Relaxed structures from a DFT study of In in place of Al at the 180° domain wall on (21-30) in wurtzite AlN

They can include metastable forms and reference structures, such as a clean host or a free molecule. Learned potentials proposed many of the starting structures, and made any amorphous part.

The defect with the wall at one place (Al107InN108), relaxed in r2SCAN+rVV10:
216
Lattice="9.9454 0 0 0 8.2116 0 -0.0002 2.931 27.5021" pbc="T T T"
N 2.64 0.239 0.383
N 7.611 0.241 0.387
Al 4.554 0.251 0.389
Al 9.525 0.252 0.396
N 0.154 1.983 0.724
Al 2.068 1.969 0.725
N 5.124 1.983 0.721
Al 7.039 1.971 0.726
N 2.636 5.527 1.403
Al 4.556 5.529 1.411
N 7.608 5.528 1.405
Al 9.527 5.53 1.414
N 0.167 7.277 1.721
Al 2.053 7.272 1.709
N 5.138 7.278 1.717
Al 7.024 7.272 1.71
N 2.65 2.589 2.395
Al 4.54 2.588 2.39
N 7.622 2.59 2.395
Al 9.512 2.588 2.391
N 0.164 4.34 2.733
Al 2.055 4.345 2.726
N 5.136 4.34 2.732
Al 7.027 4.346 2.726
N 2.646 7.867 3.405
Al 4.541 7.868 3.41
N 7.618 7.867 3.406
Al 9.514 7.868 3.412
N 0.159 1.414 3.746
Al 2.057 1.412 3.746
N 5.132 1.414 3.745
Al 7.029 1.412 3.747
N 2.646 4.93 4.42
Al 4.542 4.93 4.424
N 7.619 4.931 4.421
Al 9.515 4.93 4.424
N 0.16 6.689 4.756
Al 2.058 6.69 4.755
N 5.132 6.689 4.756
Al 7.03 6.69 4.756
N 2.646 1.999 5.438
Al 4.544 1.998 5.439
N 7.619 2 5.438
Al 9.517 1.999 5.439
N 0.16 3.758 5.773
Al 2.056 3.759 5.77
N 5.133 3.758 5.773
Al 7.029 3.759 5.77
N 2.646 7.275 6.448
Al 4.543 7.277 6.447
N 7.618 7.275 6.448
Al 9.516 7.277 6.446
N 0.159 0.822 6.788
Al 2.055 0.82 6.784
N 5.132 0.822 6.789
Al 7.028 0.821 6.784
N 2.651 4.348 7.461
Al 4.541 4.343 7.468
N 7.623 4.348 7.462
Al 9.514 4.343 7.467
N 0.164 6.099 7.795
Al 2.054 6.101 7.803
N 5.136 6.099 7.799
Al 7.025 6.101 7.802
N 2.653 1.41 8.477
Al 4.539 1.416 8.486
N 7.625 1.411 8.477
Al 9.511 1.416 8.484
N 0.151 3.16 8.787
Al 2.07 3.158 8.781
N 5.122 3.161 8.791
Al 7.041 3.159 8.782
N 2.639 6.705 9.471
Al 4.554 6.718 9.468
N 7.61 6.708 9.469
Al 9.525 6.72 9.462
N 0.154 8.447 9.808
Al 2.068 8.436 9.806
N 5.125 8.448 9.813
Al 7.039 8.438 9.806
Al 0.253 3.769 10.561
N 2.167 3.758 10.561
Al 5.226 3.77 10.567
N 7.139 3.759 10.561
Al 2.741 5.488 10.9
N 4.654 5.501 10.898
Al 7.712 5.49 10.897
N 9.627 5.501 10.884
Al 0.25 9.048 11.586
N 2.171 9.045 11.583
Al 5.224 9.048 11.592
N 7.143 9.046 11.582
Al 2.755 2.579 11.887
N 4.641 2.586 11.898
Al 7.727 2.58 11.886
N 9.612 2.584 11.887
Al 0.27 6.108 12.545
N 2.159 6.109 12.569
Al 5.239 6.107 12.565
N 7.128 6.109 12.565
Al 2.753 7.864 12.906
N 4.643 7.859 12.914
Al 7.723 7.863 12.903
N 9.615 7.854 12.903
Al 0.263 3.173 13.579
N 2.16 3.173 13.585
Al 5.239 3.176 13.592
N 7.136 3.175 13.586
Al 2.75 4.931 13.923
N 4.645 4.934 13.922
Al 7.724 4.935 13.917
N 9.621 4.938 13.887
Al 0.266 8.438 14.593
N 2.162 8.445 14.605
Al 5.237 8.448 14.606
N 7.133 8.446 14.599
Al 2.749 1.996 14.936
N 4.646 1.995 14.939
Al 7.722 1.993 14.935
N 9.621 1.976 14.913
Al 0.265 5.524 15.57
N 2.166 5.516 15.622
Al 5.24 5.528 15.608
N 7.125 5.533 15.602
Al 2.748 7.279 15.965
N 4.643 7.281 15.964
Al 7.723 7.281 15.958
N 9.626 7.279 15.963
Al 0.265 2.571 16.594
N 2.167 2.591 16.634
Al 5.239 2.573 16.633
N 7.124 2.568 16.63
N 9.553 4.294 16.792
Al 7.684 4.337 16.943
Al 2.805 4.34 16.956
N 4.693 4.343 16.963
N 7.128 7.876 17.644
Al 0.263 7.909 17.652
N 2.164 7.865 17.665
Al 5.241 7.876 17.651
Al 2.746 9.632 18
N 4.641 9.629 17.999
Al 7.726 9.63 17.995
N 9.628 9.666 17.992
In 0.259 4.929 18.674
N 2.373 4.93 18.677
Al 5.242 4.93 18.678
N 7.163 4.929 18.677
Al 2.804 6.715 19.023
N 4.693 6.709 19.023
Al 7.685 6.725 19.026
N 9.555 6.881 19.056
Al 0.261 10.174 19.724
N 2.164 10.211 19.702
Al 5.241 10.192 19.698
N 7.128 10.184 19.696
Al 2.804 3.742 20.055
N 4.693 3.746 20.05
Al 7.685 3.734 20.065
N 9.554 3.639 20.185
Al 0.265 7.298 20.747
N 2.167 7.273 20.712
Al 5.24 7.28 20.732
N 7.125 7.277 20.738
Al 2.749 9.036 21.063
N 4.643 9.037 21.063
Al 7.727 9.033 21.067
N 9.622 9.033 21.098
N 2.166 4.336 21.732
Al 0.264 4.322 21.784
Al 5.24 4.342 21.751
N 7.125 4.344 21.756
Al 2.749 6.099 22.073
N 4.643 6.101 22.076
Al 7.724 6.099 22.079
N 9.626 6.093 22.078
Al 0.262 9.625 22.778
N 2.162 9.621 22.759
Al 5.235 9.622 22.758
N 7.133 9.624 22.759
Al 2.752 3.168 23.095
N 4.646 3.169 23.098
Al 7.725 3.17 23.102
N 9.62 3.166 23.136
Al 0.263 6.686 23.774
N 2.161 6.684 23.767
Al 5.237 6.688 23.768
N 7.136 6.686 23.772
Al 2.753 8.442 24.106
N 4.649 8.445 24.11
Al 7.724 8.444 24.108
N 9.621 8.442 24.12
Al 0.268 3.755 24.814
N 2.159 3.76 24.787
Al 5.238 3.754 24.793
N 7.128 3.76 24.792
Al 2.755 5.513 25.127
N 4.644 5.512 25.122
Al 7.726 5.513 25.13
N 9.616 5.512 25.13
Al 0.269 9.038 25.815
N 2.155 9.032 25.799
Al 5.242 9.039 25.808
N 7.128 9.034 25.802
Al 2.74 10.781 26.107
N 4.658 10.784 26.115
Al 7.711 10.782 26.111
N 9.632 10.782 26.128
Al 0.254 6.132 26.798
N 2.169 6.117 26.796
Al 5.226 6.13 26.793
N 7.14 6.118 26.798
Al 2.74 7.848 27.129
Al 7.712 7.849 27.131
N 4.654 7.86 27.134
N 9.627 7.86 27.14

The defect with the wall at one place (Al107InN108), relaxed in r2SCAN+rVV10:
216
Lattice="9.9454 0 0 0 8.2116 0 -0.0002 2.931 27.5021" pbc="T T T"
N 2.646 0.241 0.367
N 7.617 0.24 0.367
Al 4.559 0.252 0.373
Al 9.532 0.251 0.367
N 0.158 1.983 0.69
Al 2.073 1.971 0.703
N 5.13 1.983 0.704
Al 7.044 1.97 0.706
N 2.642 5.528 1.388
Al 4.561 5.53 1.398
N 7.614 5.526 1.389
Al 9.534 5.529 1.393
N 0.172 7.277 1.694
Al 2.058 7.273 1.693
N 5.144 7.279 1.704
Al 7.03 7.272 1.693
N 2.657 2.591 2.372
Al 4.546 2.588 2.371
N 7.626 2.59 2.376
Al 9.515 2.589 2.351
N 0.169 4.335 2.709
Al 2.061 4.344 2.709
N 5.142 4.341 2.72
Al 7.032 4.345 2.713
N 2.649 7.868 3.392
Al 4.546 7.869 3.398
N 7.624 7.866 3.392
Al 9.522 7.867 3.386
N 0.163 1.42 3.694
Al 2.06 1.416 3.724
N 5.139 1.416 3.728
Al 7.035 1.412 3.729
N 2.651 4.928 4.406
Al 4.548 4.929 4.413
N 7.623 4.926 4.411
Al 9.519 4.92 4.4
N 0.163 6.669 4.719
Al 2.062 6.686 4.741
N 5.139 6.689 4.745
Al 7.036 6.689 4.743
N 2.659 2.014 5.408
Al 4.544 2.01 5.415
N 7.618 1.997 5.428
Al 9.52 2.006 5.377
N 0.158 3.761 5.77
Al 2.061 3.763 5.765
N 5.142 3.762 5.77
Al 7.037 3.76 5.771
N 2.66 7.261 6.436
Al 4.545 7.266 6.44
N 7.617 7.284 6.441
Al 9.519 7.265 6.401
N 0.232 0.776 6.599
Al 2.1 0.818 6.75
N 5.091 0.824 6.77
Al 6.979 0.821 6.763
N 7.62 4.347 7.471
N 2.656 4.358 7.45
Al 4.543 4.357 7.457
Al 9.521 4.391 7.458
N 0.157 6.148 7.798
Al 2.058 6.112 7.801
N 5.144 6.111 7.805
Al 7.038 6.114 7.806
N 2.621 1.41 8.483
Al 4.542 1.412 8.484
N 7.412 1.411 8.483
In 9.526 1.41 8.481
Al 2.099 3.207 8.832
N 5.091 3.191 8.829
Al 6.98 3.196 8.829
N 0.229 3.362 8.862
N 2.656 6.666 9.502
Al 4.543 6.674 9.504
N 7.62 6.692 9.508
Al 9.524 6.656 9.531
Al 2.099 8.427 9.871
N 5.091 8.44 9.856
Al 6.98 8.435 9.861
N 0.231 8.333 9.991
N 2.66 3.759 10.544
Al 4.545 3.762 10.538
N 7.617 3.754 10.518
Al 9.519 3.78 10.553
N 0.162 5.514 10.903
Al 2.058 5.514 10.873
N 5.142 5.518 10.869
Al 7.036 5.518 10.868
N 7.618 9.029 11.538
N 2.659 9.037 11.562
Al 4.544 9.036 11.556
Al 9.52 9.015 11.589
N 0.158 2.575 11.884
Al 2.06 2.581 11.885
N 5.141 2.582 11.882
Al 7.036 2.581 11.879
N 2.651 6.106 12.565
Al 4.55 6.104 12.563
N 7.622 6.103 12.564
Al 9.522 6.107 12.584
N 0.164 7.859 12.942
Al 2.059 7.863 12.908
N 5.139 7.863 12.904
Al 7.032 7.861 12.901
N 2.649 3.167 13.578
Al 4.547 3.169 13.574
N 7.624 3.166 13.573
Al 9.521 3.168 13.58
N 0.164 4.923 13.926
Al 2.06 4.926 13.913
N 5.136 4.927 13.916
Al 7.032 4.923 13.911
Al 4.547 8.448 14.599
Al 9.517 8.448 14.62
N 2.657 8.453 14.597
N 7.626 8.453 14.593
N 0.168 1.993 14.935
Al 2.059 1.994 14.936
N 5.141 1.993 14.928
Al 7.03 1.995 14.933
N 2.657 5.516 15.607
Al 4.543 5.521 15.614
N 7.629 5.514 15.605
Al 9.516 5.52 15.621
N 0.153 7.263 15.934
Al 2.074 7.264 15.917
N 5.127 7.266 15.921
Al 7.045 7.263 15.913
N 2.644 2.6 16.604
Al 4.559 2.612 16.599
N 7.616 2.599 16.602
Al 9.531 2.613 16.604
N 0.158 4.341 16.946
Al 2.072 4.331 16.937
N 5.131 4.342 16.94
Al 7.045 4.33 16.935
Al 0.26 7.876 17.704
N 2.174 7.866 17.695
Al 5.231 7.876 17.697
N 7.145 7.864 17.691
Al 2.746 9.595 18.034
N 4.661 9.608 18.029
Al 7.717 9.594 18.033
N 9.631 9.607 18.032
Al 0.257 4.943 18.722
N 2.177 4.941 18.712
Al 5.229 4.942 18.719
N 7.149 4.939 18.711
Al 2.761 6.685 19.018
N 4.646 6.691 19.026
Al 7.732 6.685 19.017
N 9.618 6.69 19.029
Al 0.272 10.213 19.699
N 2.163 10.214 19.703
Al 5.245 10.212 19.698
N 7.135 10.214 19.703
Al 2.758 3.759 20.034
N 4.648 3.753 20.04
Al 7.73 3.758 20.034
N 9.621 3.753 20.041
Al 0.271 7.281 20.72
N 2.167 7.28 20.714
Al 5.244 7.281 20.718
N 7.139 7.279 20.713
Al 2.756 9.037 21.055
N 4.653 9.038 21.053
Al 7.728 9.036 21.054
N 9.626 9.038 21.054
Al 0.27 4.343 21.732
N 2.166 4.343 21.729
Al 5.243 4.342 21.732
N 7.139 4.343 21.728
Al 2.755 6.103 22.064
N 4.653 6.102 22.064
Al 7.727 6.103 22.063
N 9.625 6.101 22.064
Al 0.268 9.623 22.747
N 2.166 9.624 22.746
Al 5.24 9.623 22.747
N 7.139 9.624 22.746
Al 2.756 3.172 23.078
N 4.652 3.171 23.081
Al 7.729 3.171 23.078
N 9.625 3.171 23.081
Al 0.269 6.69 23.754
N 2.167 6.688 23.756
Al 5.242 6.689 23.755
N 7.139 6.687 23.756
Al 2.757 8.445 24.092
N 4.653 8.446 24.097
Al 7.73 8.444 24.092
N 9.626 8.446 24.096
Al 0.271 3.756 24.775
N 2.162 3.761 24.77
Al 5.244 3.756 24.776
N 7.134 3.761 24.769
Al 2.76 5.514 25.11
N 4.649 5.512 25.107
Al 7.731 5.514 25.111
N 9.621 5.512 25.103
Al 0.273 9.041 25.793
N 2.16 9.035 25.785
Al 5.246 9.04 25.794
N 7.132 9.034 25.785
Al 2.743 10.784 26.091
N 4.663 10.786 26.099
Al 7.715 10.783 26.09
N 9.634 10.785 26.095
Al 0.26 6.133 26.77
N 2.175 6.12 26.777
Al 5.231 6.131 26.777
N 7.145 6.118 26.779
Al 7.716 7.849 27.114
Al 2.746 7.85 27.114
N 4.66 7.861 27.121
N 9.63 7.86 27.117

The defect with the wall at one place (Al107InN108), relaxed in r2SCAN+rVV10:
216
Lattice="9.9454 0 0 0 8.2116 0 -0.0002 2.931 27.5021" pbc="T T T"
N 2.642 0.241 0.373
N 7.615 0.241 0.374
Al 4.556 0.252 0.379
Al 9.529 0.252 0.379
N 0.155 1.983 0.712
Al 2.07 1.97 0.715
N 5.127 1.983 0.712
Al 7.042 1.97 0.715
N 2.639 5.527 1.393
Al 4.558 5.529 1.401
N 7.611 5.528 1.394
Al 9.53 5.53 1.4
N 0.169 7.278 1.706
Al 2.055 7.272 1.698
N 5.142 7.278 1.707
Al 7.027 7.272 1.699
N 2.653 2.59 2.385
Al 4.543 2.587 2.38
N 7.625 2.59 2.385
Al 9.515 2.588 2.379
N 0.167 4.34 2.718
Al 2.058 4.346 2.714
N 5.139 4.34 2.722
Al 7.03 4.346 2.715
N 2.649 7.866 3.395
Al 4.545 7.868 3.401
N 7.621 7.866 3.395
Al 9.517 7.868 3.399
N 0.163 1.413 3.733
Al 2.06 1.411 3.736
N 5.135 1.413 3.736
Al 7.032 1.411 3.737
N 2.65 4.931 4.409
Al 4.546 4.93 4.413
N 7.622 4.931 4.409
Al 9.518 4.931 4.408
N 0.163 6.689 4.744
Al 2.062 6.69 4.745
N 5.135 6.689 4.748
Al 7.034 6.691 4.747
N 2.65 1.998 5.428
Al 4.548 1.997 5.429
N 7.622 1.999 5.429
Al 9.521 1.997 5.425
N 0.164 3.757 5.751
Al 2.06 3.758 5.757
N 5.136 3.757 5.761
Al 7.032 3.758 5.758
N 2.649 7.274 6.44
Al 4.547 7.276 6.44
N 7.622 7.274 6.44
Al 9.519 7.276 6.436
N 0.161 0.821 6.775
Al 2.057 0.819 6.774
N 5.137 0.821 6.78
Al 7.033 0.821 6.778
N 2.658 4.349 7.447
N 7.626 4.348 7.449
Al 9.517 4.342 7.44
Al 4.546 4.343 7.455
N 0.166 6.093 7.783
Al 2.057 6.098 7.794
N 5.139 6.098 7.793
Al 7.029 6.1 7.796
N 2.659 1.408 8.466
Al 4.543 1.414 8.476
N 7.629 1.412 8.476
Al 9.517 1.416 8.475
N 0.166 3.165 8.748
Al 2.082 3.158 8.767
N 5.12 3.162 8.78
Al 7.041 3.163 8.773
N 2.639 6.697 9.466
Al 4.552 6.712 9.464
N 7.616 6.705 9.464
Al 9.529 6.71 9.453
N 0.17 8.429 9.779
Al 2.079 8.432 9.793
N 5.122 8.443 9.805
Al 7.038 8.433 9.801
Al 0.251 3.78 10.512
N 7.126 3.779 10.545
N 2.17 3.755 10.556
Al 5.227 3.782 10.554
Al 2.734 5.49 10.906
N 4.646 5.505 10.905
Al 7.713 5.497 10.903
N 9.633 5.508 10.902
Al 0.249 9.034 11.546
N 2.174 9.05 11.575
Al 5.223 9.036 11.588
N 7.127 9.031 11.582
N 9.542 2.535 11.706
Al 2.805 2.574 11.865
N 4.682 2.584 11.884
Al 7.685 2.574 11.856
N 2.158 6.109 12.584
Al 5.241 6.119 12.567
N 7.122 6.123 12.566
Al 0.264 6.153 12.568
Al 2.745 7.874 12.915
N 4.633 7.865 12.923
Al 7.725 7.873 12.914
N 9.62 7.904 12.915
In 0.257 3.173 13.594
N 2.37 3.171 13.592
Al 5.241 3.175 13.6
N 7.16 3.172 13.596
Al 2.802 4.955 13.942
N 4.69 4.952 13.942
Al 7.682 4.967 13.948
N 9.552 5.124 13.975
Al 0.259 8.415 14.647
Al 5.239 8.432 14.621
N 7.125 8.424 14.618
N 2.161 8.45 14.621
Al 2.8 1.983 14.972
N 4.69 1.987 14.969
Al 7.681 1.976 14.983
N 9.551 1.881 15.103
N 2.164 5.513 15.631
Al 0.263 5.539 15.666
Al 5.237 5.521 15.652
N 7.122 5.519 15.658
Al 2.746 7.277 15.982
N 4.64 7.277 15.983
Al 7.724 7.274 15.988
N 9.619 7.273 16.017
Al 0.262 2.563 16.702
N 2.164 2.576 16.651
Al 5.238 2.584 16.67
N 7.123 2.585 16.676
Al 2.746 4.34 16.992
N 4.641 4.342 16.996
Al 7.722 4.34 16.999
N 9.624 4.334 16.998
Al 0.262 7.867 17.695
N 2.16 7.862 17.677
Al 5.234 7.864 17.675
N 7.131 7.865 17.678
Al 2.749 9.62 18.017
N 4.643 9.621 18.018
Al 7.722 9.622 18.024
N 9.618 9.617 18.055
Al 0.261 4.928 18.694
N 2.159 4.928 18.686
Al 5.235 4.929 18.689
N 7.134 4.929 18.691
Al 2.749 6.687 19.028
N 4.647 6.688 19.028
Al 7.721 6.689 19.03
N 9.618 6.684 19.038
Al 0.265 10.209 19.729
N 2.162 10.209 19.71
Al 5.234 10.208 19.709
N 7.13 10.209 19.714
Al 2.75 3.757 20.042
N 4.647 3.757 20.042
Al 7.721 3.756 20.045
N 9.619 3.757 20.049
Al 0.263 7.274 20.727
N 2.161 7.275 20.721
Al 5.236 7.275 20.72
N 7.133 7.276 20.722
Al 2.751 9.034 21.061
N 4.647 9.034 21.061
Al 7.722 9.034 21.064
N 9.619 9.031 21.073
Al 0.264 4.344 21.739
N 2.161 4.344 21.734
Al 5.236 4.343 21.735
N 7.133 4.344 21.736
Al 2.751 6.102 22.073
N 4.647 6.101 22.072
Al 7.723 6.102 22.074
N 9.62 6.101 22.078
Al 0.263 9.621 22.76
N 2.162 9.622 22.753
Al 5.236 9.621 22.754
N 7.134 9.622 22.755
Al 2.752 3.171 23.084
N 4.648 3.17 23.086
Al 7.724 3.17 23.085
N 9.621 3.17 23.089
Al 0.265 6.689 23.766
N 2.162 6.687 23.765
Al 5.237 6.689 23.763
N 7.134 6.687 23.766
Al 2.753 8.444 24.1
N 4.649 8.446 24.105
Al 7.725 8.444 24.101
N 9.621 8.445 24.109
Al 0.267 3.755 24.784
N 2.158 3.76 24.776
Al 5.239 3.755 24.782
N 7.13 3.76 24.777
Al 2.755 5.513 25.12
N 4.645 5.511 25.115
Al 7.728 5.513 25.12
N 9.617 5.51 25.116
Al 0.27 9.04 25.803
N 2.156 9.034 25.793
Al 5.242 9.04 25.801
N 7.128 9.034 25.793
Al 2.74 10.783 26.097
N 4.659 10.785 26.105
Al 7.712 10.783 26.098
N 9.632 10.785 26.106
Al 0.255 6.13 26.785
N 2.17 6.118 26.787
Al 5.228 6.13 26.784
N 7.142 6.118 26.788
Al 2.742 7.849 27.12
Al 7.714 7.849 27.12
N 4.656 7.86 27.125
N 9.628 7.86 27.126

The defect with the wall at one place (Al107InN108), relaxed in r2SCAN+rVV10:
216
Lattice="9.9454 0 0 0 8.2116 0 -0.0002 2.931 27.5021" pbc="T T T"
N 2.641 0.241 0.373
N 7.613 0.241 0.373
Al 4.555 0.253 0.379
Al 9.527 0.253 0.379
N 0.154 1.983 0.711
Al 2.068 1.97 0.714
N 5.126 1.983 0.711
Al 7.041 1.971 0.714
N 2.637 5.528 1.394
Al 4.556 5.53 1.401
N 7.609 5.528 1.393
Al 9.529 5.53 1.4
N 0.167 7.278 1.706
Al 2.053 7.272 1.698
N 5.14 7.279 1.707
Al 7.026 7.273 1.698
N 2.651 2.591 2.384
Al 4.54 2.588 2.379
N 7.623 2.591 2.384
Al 9.513 2.589 2.378
N 0.165 4.341 2.719
Al 2.056 4.346 2.716
N 5.137 4.341 2.722
Al 7.028 4.347 2.714
N 2.646 7.866 3.395
Al 4.542 7.868 3.4
N 7.619 7.867 3.394
Al 9.515 7.868 3.399
N 0.16 1.414 3.731
Al 2.057 1.412 3.734
N 5.133 1.414 3.733
Al 7.03 1.412 3.734
N 2.647 4.931 4.411
Al 4.542 4.932 4.412
N 7.619 4.933 4.408
Al 9.515 4.932 4.409
N 0.16 6.69 4.746
Al 2.059 6.691 4.747
N 5.132 6.691 4.748
Al 7.031 6.692 4.746
N 2.647 1.999 5.424
Al 4.544 1.998 5.424
N 7.619 2 5.424
Al 9.516 1.998 5.422
N 0.162 3.756 5.751
Al 2.058 3.757 5.761
N 5.132 3.757 5.76
Al 7.029 3.759 5.757
N 2.646 7.277 6.443
Al 4.545 7.278 6.442
N 7.619 7.279 6.44
Al 9.518 7.277 6.44
N 0.159 0.826 6.773
Al 2.055 0.826 6.773
N 5.134 0.826 6.776
Al 7.031 0.827 6.775
Al 4.541 4.346 7.448
N 7.619 4.345 7.445
Al 9.516 4.344 7.435
N 2.646 4.341 7.454
N 0.158 6.097 7.788
Al 2.054 6.097 7.789
N 5.132 6.102 7.794
Al 7.028 6.101 7.787
N 2.651 1.415 8.465
Al 4.54 1.412 8.47
N 7.625 1.418 8.47
Al 9.518 1.409 8.471
N 0.165 3.172 8.78
Al 2.056 3.169 8.813
N 5.133 3.168 8.795
Al 7.019 3.173 8.796
N 2.651 6.678 9.487
Al 4.535 6.696 9.491
N 7.627 6.694 9.479
Al 9.514 6.688 9.485
N 0.168 8.421 9.775
Al 2.082 8.431 9.785
N 5.116 8.441 9.796
Al 7.038 8.439 9.789
Al 9.491 3.798 10.427
N 2.657 3.764 10.484
Al 4.578 3.794 10.471
N 7.575 3.795 10.462
N 0.151 5.513 10.829
Al 2.072 5.492 10.824
N 5.118 5.53 10.827
Al 7.03 5.523 10.815
Al 0.258 9.03 11.541
N 2.178 9.038 11.57
Al 5.23 9.037 11.579
N 7.128 9.022 11.572
N 9.56 2.509 11.742
Al 2.809 2.542 11.902
N 4.714 2.574 11.899
Al 7.671 2.555 11.881
N 2.174 6.108 12.605
Al 5.228 6.13 12.606
N 7.136 6.128 12.591
Al 0.251 6.159 12.602
Al 2.75 7.862 12.912
N 4.633 7.872 12.922
Al 7.732 7.867 12.909
N 9.622 7.904 12.916
In 0.264 3.174 13.594
N 2.371 3.168 13.598
Al 5.25 3.174 13.596
N 7.161 3.174 13.599
N 4.688 4.946 13.945
Al 2.806 4.952 13.938
Al 7.687 4.968 13.943
N 9.552 5.116 13.981
Al 0.263 8.418 14.649
N 2.165 8.45 14.619
Al 5.244 8.437 14.622
N 7.129 8.427 14.615
Al 2.805 1.98 14.978
N 4.694 1.99 14.971
Al 7.686 1.976 14.986
N 9.555 1.882 15.106
N 2.168 5.51 15.632
Al 0.267 5.537 15.671
Al 5.241 5.519 15.655
N 7.124 5.517 15.658
Al 2.748 7.275 15.98
N 4.644 7.277 15.981
Al 7.726 7.273 15.985
N 9.622 7.272 16.016
Al 0.265 2.563 16.705
N 2.167 2.576 16.654
Al 5.241 2.584 16.672
N 7.126 2.585 16.678
Al 2.749 4.339 16.994
N 4.643 4.341 16.998
Al 7.725 4.341 16.999
N 9.626 4.334 17
Al 0.264 7.866 17.695
N 2.162 7.86 17.676
Al 5.236 7.863 17.675
N 7.133 7.864 17.677
Al 2.751 9.618 18.019
N 4.646 9.62 18.018
Al 7.724 9.621 18.025
N 9.621 9.616 18.057
Al 0.263 4.927 18.696
N 2.161 4.927 18.687
Al 5.238 4.929 18.69
N 7.136 4.929 18.692
Al 2.751 6.686 19.028
N 4.649 6.688 19.027
Al 7.723 6.689 19.03
N 9.62 6.684 19.038
Al 0.266 10.208 19.73
N 2.163 10.208 19.711
Al 5.236 10.207 19.71
N 7.132 10.209 19.714
Al 2.752 3.756 20.043
N 4.648 3.756 20.043
Al 7.723 3.756 20.046
N 9.621 3.756 20.05
Al 0.264 7.274 20.727
N 2.162 7.275 20.721
Al 5.237 7.275 20.72
N 7.134 7.276 20.722
Al 2.752 9.033 21.062
N 4.648 9.033 21.062
Al 7.723 9.034 21.064
N 9.62 9.031 21.074
Al 0.264 4.344 21.74
N 2.162 4.344 21.734
Al 5.237 4.342 21.735
N 7.134 4.344 21.736
Al 2.751 6.102 22.073
N 4.648 6.101 22.072
Al 7.723 6.102 22.074
N 9.62 6.101 22.078
Al 0.264 9.621 22.761
N 2.163 9.622 22.754
Al 5.236 9.621 22.754
N 7.134 9.622 22.755
Al 2.752 3.17 23.084
N 4.648 3.17 23.087
Al 7.725 3.17 23.086
N 9.621 3.17 23.09
Al 0.265 6.689 23.766
N 2.162 6.687 23.765
Al 5.237 6.689 23.763
N 7.135 6.687 23.765
Al 2.753 8.444 24.101
N 4.649 8.445 24.105
Al 7.725 8.444 24.101
N 9.621 8.445 24.109
Al 0.267 3.755 24.784
N 2.158 3.76 24.776
Al 5.239 3.755 24.782
N 7.13 3.76 24.777
Al 2.755 5.513 25.119
N 4.644 5.511 25.114
Al 7.727 5.513 25.12
N 9.617 5.511 25.116
Al 0.27 9.04 25.803
N 2.155 9.035 25.793
Al 5.242 9.04 25.801
N 7.128 9.035 25.793
Al 2.739 10.783 26.097
N 4.658 10.786 26.105
Al 7.711 10.783 26.098
N 9.631 10.785 26.106
Al 0.254 6.131 26.785
N 2.169 6.118 26.787
Al 5.227 6.131 26.784
N 7.141 6.118 26.787
Al 2.741 7.849 27.12
Al 7.713 7.849 27.12
N 4.654 7.86 27.125
N 9.627 7.86 27.126
